Relaxed surfaces of Zn3S4GaCl (P-4)

Miller indices refer to the conventional cell with roughly a = 5.3 Å, c = 26.5 Å. A slab's termination, or an adsorbate's site, needn't be the most stable one. Unless it was free, the lattice is the bulk crystal's, which may come from another functional.

A (001) slab (4 Cl, 4 Ga, 16 S and 12 Zn atoms), relaxed in r2SCAN+rVV10:
36
Lattice="5.3544 0 0 0 5.3544 0 0 0 37.3957" pbc="T T F"
Cl 4.011 1.27 6.93
Cl 1.344 4.084 6.93
Ga 0 0 7.985
S 1.355 1.393 9.306
S 4 3.961 9.306
Zn 2.677 0 10.542
Ga 0 2.677 10.541
S 4.023 1.365 11.969
S 1.331 3.989 11.969
Zn 0 0 13.294
Zn 2.677 2.677 13.324
S 1.341 1.327 14.658
S 4.013 4.028 14.658
Zn 2.677 0 16.015
Zn 0 2.677 15.994
S 4.019 1.343 17.351
S 1.335 4.012 17.351
Zn 0 0 18.698
Zn 2.677 2.677 18.698
S 1.343 1.335 20.045
S 4.012 4.019 20.045
Zn 2.677 0 21.402
Zn 0 2.677 21.38
S 4.028 1.341 22.738
S 1.327 4.013 22.738
Zn 0 0 24.101
Zn 2.677 2.677 24.071
S 1.365 1.331 25.427
S 3.989 4.023 25.427
Ga 2.677 0 26.854
Zn 0 2.677 26.854
S 3.961 1.355 28.089
S 1.393 4 28.089
Ga 0 0 29.411
Cl 1.27 1.344 30.466
Cl 4.084 4.011 30.466

A (001) slab (8 Cl, 8 Ga, 32 S and 24 Zn atoms), relaxed in r2SCAN+rVV10 with the first 38 atoms held:
72
Lattice="5.3544 0 0 0 5.3544 0 0 0 63.4185" pbc="T T F"
Zn 0 0 18.698
Zn 2.677 2.677 18.698
S 1.343 1.335 20.044
S 4.012 4.019 20.044
Zn 2.677 0 21.402
Zn 0 2.677 21.38
S 4.028 1.341 22.737
S 1.327 4.013 22.737
Zn 0 0 24.1
Zn 2.677 2.677 24.07
S 1.365 1.331 25.426
S 3.989 4.023 25.426
Ga 2.677 0 26.852
Zn 0 2.677 26.852
S 3.961 1.355 28.086
S 1.393 3.999 28.086
Ga 0 0 29.404
Cl 1.284 1.362 30.426
Cl 4.071 3.993 30.426
Cl 3.993 1.284 32.993
Cl 1.362 4.071 32.993
Ga 0 0 34.014
S 1.355 1.393 35.332
S 3.999 3.961 35.332
Zn 2.677 0 36.566
Ga 0 2.677 36.567
S 4.023 1.365 37.993
S 1.331 3.989 37.993
Zn 0 0 39.318
Zn 2.677 2.677 39.348
S 1.341 1.327 40.681
S 4.013 4.028 40.681
Zn 2.677 0 42.039
Zn 0 2.677 42.017
S 4.019 1.343 43.374
S 1.335 4.012 43.374
Zn 0 0 44.721
Zn 2.677 2.677 44.721
Cl 4.011 1.27 6.93
Cl 1.344 4.084 6.93
Ga 0 0 7.985
S 1.355 1.393 9.306
S 4 3.961 9.306
Zn 2.677 0 10.542
Ga 0 2.677 10.541
S 4.023 1.365 11.969
S 1.331 3.989 11.969
Zn 0 0 13.294
Zn 2.677 2.677 13.324
S 1.341 1.327 14.658
S 4.013 4.028 14.658
Zn 2.677 0 16.015
Zn 0 2.677 15.994
S 4.019 1.343 17.351
S 1.335 4.012 17.351
S 1.343 1.335 46.067
S 4.012 4.019 46.067
Zn 2.677 0 47.425
Zn 0 2.677 47.403
S 4.028 1.341 48.761
S 1.327 4.013 48.761
Zn 0 0 50.124
Zn 2.677 2.677 50.094
S 1.365 1.331 51.45
S 3.989 4.023 51.45
Ga 2.677 0 52.877
Zn 0 2.677 52.876
S 3.961 1.355 54.112
S 1.393 4 54.112
Ga 0 0 55.434
Cl 1.27 1.344 56.489
Cl 4.084 4.011 56.489
